Relaxed structures from a DFT study of interstitial H in amorphous In2O3

They can include metastable forms and reference structures, such as a clean host or a free molecule. Learned potentials proposed many of the starting structures, and made any amorphous part.

A periodic cell (HIn72O108, charge +1), relaxed in HSE06:
181
Lattice="13.4625 0 0 0 13.4625 0 0 0 13.4625" pbc="T T T"
O 4.108 8.328 0.007
In 5.398 3.273 0.061
O 7.285 7.015 0.128
O 11.806 6.862 0.213
In 0.648 2.926 0.255
O 12.477 9.521 0.286
In 6.863 13.37 0.516
O 9.56 4.554 0.641
O 1.114 7.257 0.666
In 4.91 10.42 0.674
O 2.827 10.682 0.732
In 8.358 10.632 0.846
In 12.408 0.106 0.879
O 10.856 1.662 0.934
O 12.537 4.246 0.851
In 5.353 6.744 0.862
O 5.339 1.308 0.974
In 10.811 8.392 1.133
O 8.108 1.592 1.15
O 0.235 11.858 1.175
O 2.406 3.282 1.495
O 6.603 4.239 1.451
O 2.898 0.236 1.591
In 8.162 5.847 1.593
O 3.411 6.27 1.622
In 2.679 8.382 1.705
In 12.977 6.145 1.816
O 13.441 1.767 1.934
O 5.741 11.993 1.864
O 8.366 12.403 1.899
In 9.643 0.494 2.281
In 2.024 11.867 2.325
O 9.67 7.16 2.374
In 12.871 10.138 2.408
In 11.674 2.904 2.504
O 4.589 9.206 2.549
O 10.677 10.005 2.648
In 7.784 2.988 2.707
In 4.7 0.233 2.809
O 6.293 6.633 2.774
O 7.76 9.781 2.774
In 1.877 1.732 2.898
In 2.767 4.769 2.907
O 12.675 8.01 2.887
O 1.484 9.76 2.923
O 11.415 13.034 2.892
O 0.956 5.755 3.216
O 9.707 2.256 3.462
O 11.876 4.794 3.491
O 8.306 4.923 3.587
In 7.057 11.66 3.592
In 6.287 8.488 3.734
O 1.219 13.342 3.683
O 3.554 11.905 3.769
In 9.563 8.584 3.904
O 6.353 0.136 4.004
O 6.312 3.006 4.093
O 2.838 7.89 4.242
O 3.54 1.31 4.301
O 1.758 3.339 4.333
In 0.733 7.771 4.302
In 10.108 5.393 4.401
In 3.582 9.888 4.373
O 12.75 11.181 4.382
In 10.638 11.503 4.363
In 12.847 0.048 4.534
O 12.35 2.117 4.478
O 4.077 4.774 4.494
In 6.249 5.107 4.481
O 8.74 12.238 4.728
In 0.096 4.473 4.82
O 7.883 8.057 5.001
O 5.699 10.368 4.957
O 10.597 7.145 5.254
In 2.71 13.061 5.291
O 5.463 6.995 5.432
In 6.541 1.541 5.512
O 10.098 9.826 5.586
In 10.645 1.957 5.687
O 1.085 6.232 5.742
In 3.376 6.41 5.708
In 3.256 2.971 5.831
O 11.182 13.191 5.844
O 13.274 8.718 6.044
O 2.349 10.386 6.009
O 10.256 4.054 6.052
O 8.586 1.633 6.245
In 0.263 10.788 6.245
H 5.951 7.175 6.253
O 0.851 12.827 6.305
O 6.845 4.464 6.501
O 13.071 4.089 6.736
In 11.29 8.48 6.68
In 8.647 12.911 6.689
O 4.992 2.196 6.797
In 8.229 8.931 6.787
In 5.693 11.351 6.877
O 6.582 13.282 6.922
O 3.888 12.74 7.019
O 1.934 1.846 7.062
O 3.698 4.78 7.179
In 8.576 3.772 7.321
O 2.922 7.536 7.391
O 7.734 10.826 7.423
In 0.689 7.237 7.554
O 11.563 1.759 7.707
In 11.496 4.98 7.677
In 2.856 9.638 7.905
In 5.449 3.946 8.031
O 7.072 7.748 8.04
O 4.866 9.864 7.994
O 12.635 11.155 8.047
In 11.744 13.112 8.04
In 0.206 2.569 8.078
O 12.05 7.012 8.085
In 1.967 13.358 8.101
O 9.582 5.409 8.299
O 9.908 8.86 8.278
O 9.76 12.514 8.331
In 5.164 0.55 8.355
O 1.073 8.931 8.688
O 1.16 5.725 8.885
In 3.152 6.047 8.934
O 0.143 0.431 8.978
O 8.901 2.598 8.991
In 9.132 10.66 9.138
O 2.16 11.411 9.109
O 12.267 3.869 9.329
In 8.148 6.486 9.312
O 5.663 2.248 9.425
O 6.934 4.734 9.385
O 3.353 0.627 9.53
In 5.825 8.745 9.48
O 5.638 12.415 9.731
In 10.772 2.499 9.83
In 0.232 10.405 9.803
O 1.318 2.924 9.906
O 4.16 4.491 9.922
O 4.208 7.475 9.98
In 11.216 7.526 9.971
In 3.314 2.584 10.351
In 7.428 2.671 10.412
O 7.529 9.824 10.366
In 3.694 12.021 10.445
O 11.286 0.61 10.493
In 0.399 4.778 10.519
O 6.702 7.186 10.81
O 10.1 11.264 10.82
O 9.418 7.211 10.859
O 12.26 9.055 10.903
In 13.318 0.333 10.998
O 4.563 10.111 10.962
In 5.722 5.376 11.099
O 12.404 6.183 11.22
In 6.47 11.334 11.41
O 13.183 11.723 11.394
O 1.887 6.889 11.53
In 3.25 8.526 11.518
O 8.578 1.416 11.684
O 10.566 3.497 11.693
O 1.422 9.567 11.685
In 9.743 13.139 11.663
O 2.388 12.782 11.922
O 6.772 3.742 12.022
In 7.97 8.315 12.078
O 3.911 2.288 12.294
In 0.058 7.883 12.339
In 11.412 10.596 12.263
O 1.274 4.322 12.379
O 7.993 12.258 12.602
O 5.158 12.403 12.728
O 0.119 1.114 12.815
In 11.201 5.105 12.776
In 1.277 11.264 12.843
O 4.59 5.288 12.891
In 3.711 0.425 13.145
In 9.32 2.682 13.191
In 2.502 5.777 13.164
O 9.573 9.365 13.195
O 6.719 9.904 13.167
O 10.986 12.453 13.237

A periodic cell (HIn72O108, charge +1), relaxed in r2SCAN:
181
Lattice="13.4625 0 0 0 13.4625 0 0 0 13.4625" pbc="T T T"
O 4.045 8.34 0.099
O 11.71 6.854 0.241
In 0.652 2.923 0.273
O 7.281 7.113 0.282
O 12.473 9.504 0.326
O 9.532 4.62 0.539
O 3.099 11.245 0.465
In 6.958 13.405 0.452
O 1.085 7.098 0.708
In 5.332 6.67 0.826
In 4.919 10.309 0.778
In 12.448 0.082 0.876
O 5.42 1.296 0.901
O 12.553 4.165 0.885
In 8.395 10.647 0.878
O 10.923 1.615 0.987
O 8.226 1.576 1.103
O 0.297 11.904 1.139
In 10.825 8.362 1.31
O 6.635 4.187 1.36
O 2.417 3.314 1.499
O 2.968 0.318 1.637
In 8.172 5.802 1.621
O 3.435 6.189 1.623
O 5.777 12.024 1.737
In 12.906 6.032 1.788
In 2.627 8.175 1.905
O 8.373 12.409 1.905
O 0.033 1.716 1.984
In 2.15 11.849 2.28
In 9.696 0.43 2.358
In 12.914 10.18 2.367
In 11.743 2.888 2.522
In 7.79 2.89 2.648
O 9.623 7.123 2.573
O 4.606 9.172 2.581
O 1.522 9.832 2.56
O 10.652 10.013 2.711
In 4.778 0.27 2.788
O 6.248 6.45 2.773
O 12.629 7.991 2.837
O 7.74 9.783 2.795
In 1.927 1.711 2.915
O 11.508 13.013 2.921
In 2.744 4.764 2.956
O 0.893 5.705 3.25
O 9.754 2.215 3.492
O 11.835 4.801 3.501
In 6.335 8.352 3.54
O 8.307 4.794 3.559
In 7.072 11.658 3.655
O 1.305 13.277 3.678
O 3.685 11.768 3.754
O 6.461 0.173 3.935
O 6.216 2.891 3.947
O 2.583 7.927 4.114
In 9.536 8.643 4.116
O 3.573 1.261 4.342
O 1.795 3.337 4.349
In 6.251 4.952 4.361
In 10.069 5.487 4.357
In 0.51 7.657 4.386
O 12.866 11.149 4.36
In 10.745 11.501 4.402
O 12.437 2.15 4.529
O 4.129 4.941 4.5
In 12.948 0.047 4.567
In 3.826 9.75 4.566
O 8.837 12.322 4.654
In 0.065 4.415 4.83
O 7.794 7.925 4.989
O 5.882 10.584 5.202
O 10.667 7.153 5.334
O 5.03 8.003 5.312
In 2.792 12.903 5.253
In 6.561 1.559 5.491
In 10.658 1.989 5.667
In 3.406 6.58 5.676
O 10.226 9.918 5.676
O 1.111 6.197 5.804
In 3.185 2.954 5.867
O 11.25 13.197 5.868
O 10.228 4.102 6.024
O 2.415 10.367 6.042
O 13.225 8.68 6.139
O 8.606 1.69 6.244
In 0.283 10.736 6.256
O 0.911 12.786 6.294
O 6.779 4.391 6.361
In 6.713 8.852 6.499
In 8.69 12.914 6.629
O 4.934 2.182 6.737
O 13.021 4.081 6.742
In 11.152 8.497 6.844
O 6.658 13.389 6.929
O 3.655 4.824 7.121
O 3.897 12.793 7.059
O 1.892 1.914 7.163
In 8.532 3.819 7.275
In 5.726 11.519 7.255
O 7.678 10.619 7.42
O 2.938 7.524 7.494
In 11.435 5.038 7.628
In 0.698 7.217 7.617
O 11.502 1.744 7.731
In 5.352 3.899 7.944
O 4.969 9.666 7.916
In 2.895 9.648 7.962
In 0.087 2.528 8.063
O 12.087 7.003 8.123
O 6.925 7.627 8.149
O 12.609 11.063 8.053
In 11.719 13.053 8.09
In 2.011 13.382 8.084
In 5.168 0.673 8.34
O 9.504 5.474 8.268
O 9.713 12.45 8.318
H 6.513 6.063 8.482
O 9.946 8.597 8.687
O 1.133 8.901 8.806
O 0.134 0.319 8.888
O 1.143 5.608 8.925
O 8.903 2.777 9.026
O 6.619 5.221 9.015
In 3.131 5.973 8.957
In 9.083 10.531 9.029
O 2.248 11.424 9.135
O 5.981 2.317 9.225
O 12.193 3.935 9.29
In 8.491 6.88 9.329
O 5.642 12.27 9.413
O 3.407 0.741 9.538
In 5.813 8.686 9.636
In 10.78 2.49 9.814
In 0.274 10.455 9.829
O 4.069 4.316 9.88
In 11.371 7.603 10.035
O 0.98 2.631 10.081
O 4.341 7.21 10.192
O 11.344 0.591 10.445
O 7.562 9.761 10.41
In 7.522 2.533 10.502
In 3.013 2.606 10.522
In 3.769 12.136 10.49
In 0.283 4.708 10.558
O 10.111 11.165 10.757
In 0.024 0.46 10.942
O 6.945 7.171 10.857
O 4.569 10.047 10.893
In 5.633 5.486 10.975
O 12.366 9.107 10.985
O 9.68 6.989 11.184
O 12.474 6.231 11.258
In 6.516 11.293 11.389
O 13.179 11.798 11.375
O 1.883 6.907 11.561
In 3.241 8.515 11.582
In 9.82 13.061 11.595
O 8.683 1.371 11.741
O 10.606 3.55 11.654
O 6.712 3.849 11.818
O 1.464 9.61 11.78
O 2.277 12.998 11.784
In 8.041 8.316 12.208
O 5.18 12.668 12.221
O 3.888 2.273 12.332
O 1.432 4.169 12.255
In 11.433 10.587 12.282
In 0.084 7.924 12.45
In 10.8 5.45 12.467
O 8.035 12.223 12.566
O 0.077 1.142 12.828
O 4.582 5.298 12.826
In 1.307 11.396 12.794
In 3.711 0.365 13.166
In 9.546 2.657 13.222
In 2.478 5.705 13.159
O 6.713 9.927 13.177
O 9.604 9.332 13.28
O 10.957 12.413 13.272
In 5.42 3.274 13.413

A periodic cell (HIn72O108, charge +1), relaxed in HSE06:
181
Lattice="13.4625 0 0 0 13.4625 0 0 0 13.4625" pbc="T T T"
O 4.045 8.336 0.111
In 0.638 2.928 0.294
O 11.702 6.833 0.253
O 7.255 7.109 0.27
O 12.435 9.498 0.32
O 9.496 4.648 0.473
O 3.083 11.193 0.5
In 6.974 13.414 0.496
O 1.074 7.114 0.715
In 5.317 6.662 0.828
In 4.913 10.308 0.807
In 12.463 0.08 0.871
O 5.427 1.294 0.882
In 8.354 10.642 0.897
O 10.947 1.623 1
O 12.573 4.148 0.987
O 8.253 1.586 1.088
O 0.292 11.89 1.124
O 6.642 4.176 1.349
In 10.803 8.358 1.283
O 2.398 3.295 1.529
O 2.979 0.299 1.629
In 8.169 5.812 1.604
O 3.418 6.184 1.615
O 5.781 12.03 1.735
In 12.912 6.039 1.801
In 2.622 8.179 1.906
O 8.389 12.413 1.909
O 0.044 1.683 1.987
In 9.718 0.437 2.336
In 2.131 11.835 2.284
In 12.898 10.156 2.364
O 9.604 7.142 2.54
In 7.819 2.9 2.627
In 11.775 2.863 2.57
O 4.601 9.169 2.593
O 1.496 9.82 2.554
O 10.653 9.983 2.72
In 4.766 0.245 2.781
O 6.253 6.447 2.767
O 7.684 9.805 2.78
In 1.929 1.697 2.917
O 12.632 7.977 2.854
O 11.493 12.986 2.914
In 2.737 4.76 2.955
O 0.902 5.711 3.259
O 9.752 2.206 3.48
O 8.322 4.804 3.537
In 6.327 8.342 3.538
O 11.852 4.776 3.561
In 7.072 11.654 3.681
O 1.302 13.265 3.675
O 3.659 11.753 3.758
O 6.426 0.149 3.946
O 6.273 2.875 3.947
O 2.584 7.935 4.112
In 9.552 8.604 4.111
O 3.558 1.247 4.329
In 6.255 4.926 4.339
O 1.802 3.34 4.365
In 10.078 5.424 4.383
In 0.524 7.672 4.388
O 12.856 11.137 4.361
In 10.735 11.48 4.405
In 12.94 0.013 4.548
O 12.418 2.093 4.537
O 4.145 4.986 4.465
In 3.831 9.752 4.575
O 8.827 12.274 4.694
In 0.097 4.452 4.859
O 7.784 7.986 4.981
O 5.869 10.605 5.23
In 2.789 12.9 5.249
O 10.616 7.112 5.339
O 5.029 8.023 5.312
In 6.582 1.539 5.486
In 10.667 1.952 5.693
In 3.415 6.591 5.661
O 10.251 9.877 5.654
O 1.11 6.22 5.809
In 3.168 2.919 5.883
O 11.267 13.174 5.864
O 2.406 10.338 6.044
O 10.232 4.064 6.05
O 13.212 8.676 6.137
O 8.619 1.654 6.254
O 6.806 4.382 6.346
In 0.282 10.729 6.253
O 0.929 12.77 6.292
In 6.711 8.884 6.497
O 4.942 2.183 6.71
In 8.669 12.878 6.655
O 13.02 4.081 6.751
In 11.142 8.456 6.826
O 6.651 13.386 6.932
O 3.665 4.806 7.093
O 3.886 12.804 7.052
O 1.879 1.9 7.17
In 8.54 3.814 7.282
In 5.711 11.527 7.277
O 7.672 10.641 7.445
O 2.946 7.512 7.482
In 11.434 5.023 7.647
In 0.7 7.227 7.62
O 11.524 1.726 7.742
In 5.369 3.901 7.909
O 4.964 9.674 7.927
In 2.9 9.642 7.953
In 0.092 2.533 8.077
O 12.085 6.996 8.119
O 12.661 11.098 8.063
In 11.74 13.05 8.069
In 2.004 13.374 8.086
O 9.499 5.494 8.245
O 6.941 7.67 8.15
In 5.16 0.681 8.326
O 9.746 12.419 8.301
H 6.497 6.095 8.468
O 9.96 8.613 8.681
O 1.14 8.916 8.783
O 0.147 0.339 8.922
In 3.149 5.961 8.924
O 8.932 2.825 9.048
O 6.586 5.253 8.988
O 1.158 5.66 8.954
In 9.079 10.531 9.047
O 2.262 11.425 9.137
O 6.033 2.316 9.164
O 12.193 3.931 9.295
In 8.494 6.895 9.312
O 5.622 12.287 9.404
O 3.411 0.751 9.526
In 5.809 8.687 9.637
In 10.791 2.492 9.844
In 0.298 10.455 9.828
O 4.077 4.311 9.854
In 11.38 7.626 10.024
O 1.02 2.711 10.056
O 4.337 7.204 10.184
O 7.543 9.778 10.425
O 11.334 0.597 10.465
In 7.528 2.533 10.488
In 3.03 2.606 10.5
In 3.765 12.142 10.486
In 0.285 4.729 10.558
O 6.953 7.17 10.844
O 10.085 11.174 10.782
O 4.568 10.033 10.885
In 13.447 0.426 10.963
In 5.62 5.495 10.958
O 12.374 9.118 10.98
O 12.471 6.256 11.248
O 9.685 7.005 11.156
In 6.495 11.298 11.407
O 13.196 11.783 11.377
O 1.888 6.938 11.591
In 3.25 8.52 11.595
In 9.806 13.068 11.607
O 8.736 1.417 11.715
O 10.673 3.567 11.675
O 6.674 3.839 11.773
O 1.472 9.616 11.781
O 2.287 12.99 11.803
In 8.009 8.325 12.21
O 5.127 12.647 12.193
O 3.881 2.289 12.324
O 1.362 4.221 12.306
In 11.444 10.605 12.271
In 10.773 5.491 12.43
In 0.088 7.932 12.45
O 7.997 12.269 12.562
O 0.072 1.16 12.82
O 4.579 5.304 12.82
In 1.33 11.392 12.799
In 3.717 0.387 13.157
In 9.601 2.672 13.222
In 2.471 5.724 13.16
O 6.691 9.945 13.184
O 10.979 12.432 13.247
O 9.555 9.335 13.293
In 5.432 3.279 13.393

A periodic cell (HIn72O108, charge +1), relaxed in r2SCAN:
181
Lattice="13.4625 0 0 0 13.4625 0 0 0 13.4625" pbc="T T T"
In 5.37 3.243 0.055
O 4.037 8.329 0.079
In 0.701 2.911 0.269
O 11.729 6.856 0.258
O 7.308 7.105 0.284
O 12.472 9.501 0.281
O 3.044 11.176 0.49
In 6.916 13.398 0.45
O 9.591 4.505 0.705
O 1.091 7.146 0.702
O 12.544 4.219 0.78
In 5.35 6.684 0.844
In 4.903 10.308 0.753
In 8.38 10.65 0.841
In 12.417 0.102 0.858
O 5.365 1.267 0.924
O 10.869 1.629 0.935
O 0.267 11.909 1.14
O 8.155 1.562 1.151
In 10.805 8.376 1.264
O 6.62 4.192 1.435
O 2.454 3.312 1.521
O 2.928 0.305 1.632
In 8.185 5.794 1.625
O 3.442 6.22 1.651
O 5.769 12.004 1.738
In 12.949 6.082 1.815
In 2.645 8.211 1.897
O 8.368 12.398 1.893
O 0.019 1.783 1.97
In 9.673 0.437 2.339
In 12.904 10.173 2.348
In 2.115 11.85 2.289
In 11.684 2.908 2.467
O 9.64 7.136 2.547
O 4.617 9.185 2.576
O 1.505 9.83 2.603
In 7.811 2.922 2.699
O 10.678 10.029 2.668
In 4.75 0.223 2.786
O 6.267 6.471 2.793
O 7.772 9.783 2.791
In 1.934 1.734 2.929
O 12.647 8.002 2.853
O 11.507 13.055 2.9
In 2.796 4.77 2.974
O 0.928 5.686 3.242
O 11.865 4.806 3.447
O 9.769 2.224 3.48
In 6.35 8.373 3.548
O 8.332 4.833 3.597
In 7.091 11.664 3.638
O 1.309 13.313 3.681
O 3.67 11.784 3.751
O 6.448 0.172 3.922
O 6.27 2.948 4.035
O 2.627 7.934 4.118
In 9.536 8.663 4.075
In 10.116 5.507 4.345
O 12.879 11.182 4.344
O 3.609 1.274 4.351
O 1.847 3.346 4.376
In 6.303 5.011 4.434
In 0.56 7.666 4.371
In 10.758 11.532 4.361
In 12.949 0.079 4.548
O 12.454 2.188 4.499
O 4.167 4.945 4.53
In 3.849 9.765 4.569
O 8.853 12.365 4.622
In 0.079 4.383 4.816
O 7.816 7.943 4.995
O 5.898 10.589 5.189
O 10.702 7.189 5.291
O 5.069 8.004 5.333
In 2.808 12.939 5.256
In 6.548 1.532 5.491
O 10.241 9.948 5.612
In 10.689 1.998 5.656
In 3.436 6.588 5.676
O 1.102 6.2 5.791
O 11.267 13.223 5.846
In 3.256 2.985 5.903
O 10.286 4.118 6.003
O 13.287 8.713 6.115
O 2.453 10.39 6.052
O 8.62 1.71 6.196
In 0.325 10.774 6.231
O 0.927 12.817 6.29
O 6.837 4.557 6.467
In 6.749 8.851 6.52
In 8.696 12.924 6.606
In 11.249 8.558 6.743
O 5.019 2.251 6.798
O 13.074 4.076 6.75
O 6.669 13.411 6.947
O 3.926 12.808 7.049
O 1.952 1.912 7.171
In 8.588 3.779 7.247
O 3.732 4.853 7.159
In 5.726 11.526 7.248
O 7.709 10.717 7.379
O 2.924 7.543 7.452
In 11.494 5.024 7.64
In 0.688 7.233 7.601
O 11.538 1.763 7.716
O 5.027 9.627 7.9
In 5.447 3.979 8.034
In 2.927 9.636 7.968
O 12.624 11.076 8.019
In 0.145 2.537 8.091
O 12.045 7.05 8.119
In 11.744 13.079 8.07
In 2.02 13.364 8.085
O 9.575 5.406 8.301
O 7.326 7.853 8.253
H 9.083 8.392 8.256
O 9.731 12.536 8.304
In 5.184 0.671 8.362
O 9.952 8.808 8.501
O 1.153 8.886 8.804
O 0.152 0.345 8.903
O 1.131 5.632 8.892
In 3.122 6.012 8.94
O 8.877 2.627 8.963
In 9.006 10.689 9.062
O 2.247 11.4 9.114
O 12.227 3.905 9.32
O 5.712 2.298 9.448
O 6.865 4.765 9.401
O 5.642 12.249 9.414
O 3.394 0.655 9.548
In 8.192 6.372 9.466
In 5.865 8.664 9.635
In 10.758 2.487 9.8
In 0.243 10.41 9.809
O 4.053 4.403 9.922
In 11.257 7.473 10.049
O 1.115 2.696 10.057
O 4.298 7.277 10.118
In 3.172 2.564 10.444
In 7.461 2.706 10.444
O 7.559 9.793 10.435
O 11.357 0.611 10.467
In 0.355 4.715 10.548
In 3.749 12.101 10.494
O 10.089 11.233 10.746
O 6.766 7.14 10.944
O 12.278 9.044 10.921
O 4.563 10.052 10.887
In 0.03 0.416 10.957
O 9.491 7.075 11.012
In 5.6 5.388 11.07
O 12.44 6.159 11.286
In 6.487 11.299 11.401
O 13.154 11.756 11.353
O 1.867 6.893 11.543
In 3.23 8.511 11.547
O 10.471 3.532 11.647
In 9.795 13.12 11.61
O 8.572 1.375 11.689
O 1.428 9.586 11.745
O 2.237 12.951 11.792
O 6.737 3.783 12.022
In 8.037 8.295 12.155
In 11.4 10.579 12.242
O 1.373 4.239 12.324
O 5.133 12.641 12.257
O 3.82 2.293 12.366
In 0.055 7.91 12.409
O 8.014 12.225 12.578
O 0.083 1.143 12.827
In 11.143 5.126 12.755
In 1.267 11.348 12.802
O 4.556 5.276 12.898
In 3.656 0.372 13.155
In 9.355 2.639 13.196
In 2.475 5.747 13.181
O 9.598 9.34 13.24
O 6.698 9.911 13.173
O 10.948 12.412 13.253

A periodic cell (HIn72O108, charge +1), relaxed in HSE06:
181
Lattice="13.4625 0 0 0 13.4625 0 0 0 13.4625" pbc="T T T"
In 5.391 3.241 0.026
O 4.034 8.329 0.092
In 0.68 2.914 0.282
O 11.735 6.847 0.298
O 7.29 7.098 0.26
O 12.436 9.494 0.284
O 3.046 11.172 0.51
In 6.935 13.404 0.496
O 9.57 4.512 0.66
O 1.086 7.147 0.723
O 12.552 4.221 0.849
In 5.341 6.677 0.829
In 4.892 10.307 0.78
In 8.327 10.642 0.849
In 12.428 0.093 0.86
O 5.378 1.265 0.906
O 10.897 1.623 0.975
O 8.188 1.561 1.14
O 0.266 11.896 1.128
In 10.774 8.384 1.235
O 6.635 4.179 1.411
O 2.419 3.311 1.544
O 2.94 0.301 1.627
In 8.185 5.801 1.6
O 3.436 6.212 1.643
O 5.771 12.01 1.735
In 12.958 6.099 1.852
In 2.644 8.205 1.903
O 8.383 12.395 1.898
O 0.029 1.761 1.97
In 9.688 0.432 2.344
In 2.104 11.848 2.29
In 12.899 10.145 2.354
In 11.718 2.875 2.526
O 9.618 7.158 2.508
O 4.612 9.186 2.589
O 1.497 9.827 2.575
In 7.841 2.933 2.668
O 10.687 9.998 2.679
In 4.744 0.212 2.781
O 6.271 6.467 2.775
O 7.725 9.8 2.775
In 1.934 1.727 2.931
O 12.668 7.996 2.894
O 11.497 13.025 2.902
In 2.791 4.77 2.975
O 0.938 5.689 3.265
O 9.765 2.214 3.477
O 11.883 4.779 3.493
In 6.342 8.361 3.539
O 8.345 4.843 3.57
In 7.094 11.661 3.659
O 1.302 13.309 3.675
O 3.645 11.777 3.756
O 6.423 0.151 3.931
O 6.319 2.927 4.016
O 2.626 7.944 4.118
In 9.546 8.626 4.065
O 3.591 1.265 4.332
O 1.854 3.352 4.391
In 6.303 4.978 4.4
In 10.122 5.441 4.368
In 0.578 7.683 4.396
O 12.876 11.168 4.353
In 10.755 11.508 4.371
In 12.944 0.046 4.542
O 12.438 2.138 4.512
O 4.181 4.99 4.498
In 3.854 9.774 4.577
O 8.851 12.325 4.654
In 0.111 4.419 4.85
O 7.803 8.002 4.985
O 5.884 10.615 5.212
O 10.66 7.145 5.285
O 5.066 8.032 5.325
In 2.802 12.944 5.25
In 6.57 1.524 5.484
O 10.265 9.901 5.585
In 10.697 1.959 5.689
In 3.453 6.605 5.666
O 1.099 6.221 5.808
O 11.285 13.201 5.85
In 3.237 2.959 5.918
O 10.29 4.075 6.019
O 13.271 8.712 6.134
O 2.438 10.359 6.052
O 8.63 1.682 6.221
In 0.321 10.773 6.24
O 0.945 12.805 6.289
O 6.853 4.52 6.433
In 6.739 8.891 6.51
In 8.669 12.888 6.629
In 11.234 8.505 6.723
O 5.014 2.246 6.759
O 13.063 4.086 6.76
O 6.657 13.41 6.939
O 3.905 12.819 7.043
O 3.75 4.841 7.135
O 1.929 1.906 7.167
In 8.594 3.78 7.251
In 5.707 11.539 7.264
O 2.931 7.536 7.444
O 7.696 10.745 7.398
In 0.691 7.245 7.616
O 11.567 1.744 7.728
In 11.479 5.016 7.658
O 5.013 9.643 7.902
In 5.467 3.969 8.002
In 2.927 9.636 7.959
O 12.675 11.117 8.041
In 0.145 2.548 8.098
O 12.041 7.043 8.132
In 11.758 13.079 8.07
In 2.01 13.368 8.09
O 9.552 5.455 8.237
O 7.296 7.889 8.238
H 9.093 8.42 8.233
In 5.167 0.678 8.343
O 9.753 12.505 8.288
O 9.955 8.835 8.469
O 1.164 8.902 8.794
O 0.167 0.367 8.943
O 1.149 5.687 8.926
In 3.145 5.992 8.906
O 8.938 2.713 8.996
In 8.999 10.686 9.073
O 2.255 11.408 9.115
O 12.216 3.918 9.322
O 5.816 2.293 9.353
O 6.854 4.801 9.368
In 8.173 6.404 9.417
O 5.612 12.265 9.397
O 3.395 0.692 9.539
In 5.843 8.671 9.631
In 10.793 2.48 9.839
In 0.262 10.405 9.814
O 4.068 4.38 9.894
O 1.134 2.792 10.017
O 4.279 7.268 10.111
In 11.266 7.481 10.063
In 7.486 2.716 10.431
O 7.529 9.816 10.438
O 11.345 0.587 10.463
In 3.143 2.58 10.454
In 0.348 4.745 10.548
In 3.741 12.116 10.485
O 10.061 11.227 10.768
O 6.752 7.149 10.922
O 9.462 7.135 10.941
O 12.287 9.044 10.93
O 4.548 10.04 10.873
In 13.447 0.36 10.983
In 5.591 5.395 11.043
O 12.429 6.17 11.309
In 6.457 11.3 11.416
O 13.164 11.726 11.363
O 1.861 6.915 11.587
In 3.234 8.506 11.557
In 9.777 13.113 11.612
O 8.637 1.416 11.665
O 10.609 3.489 11.707
O 1.436 9.586 11.762
O 2.232 12.951 11.802
O 6.701 3.781 11.969
In 8.016 8.296 12.135
In 11.403 10.587 12.237
O 5.079 12.629 12.213
O 3.822 2.293 12.358
O 1.325 4.263 12.353
In 0.063 7.919 12.431
O 7.972 12.261 12.575
O 0.063 1.156 12.817
In 11.198 5.104 12.812
In 1.293 11.345 12.808
O 4.552 5.279 12.882
In 3.662 0.377 13.149
In 9.429 2.618 13.206
In 2.467 5.748 13.189
O 9.552 9.349 13.245
O 6.667 9.926 13.174
O 10.969 12.431 13.222
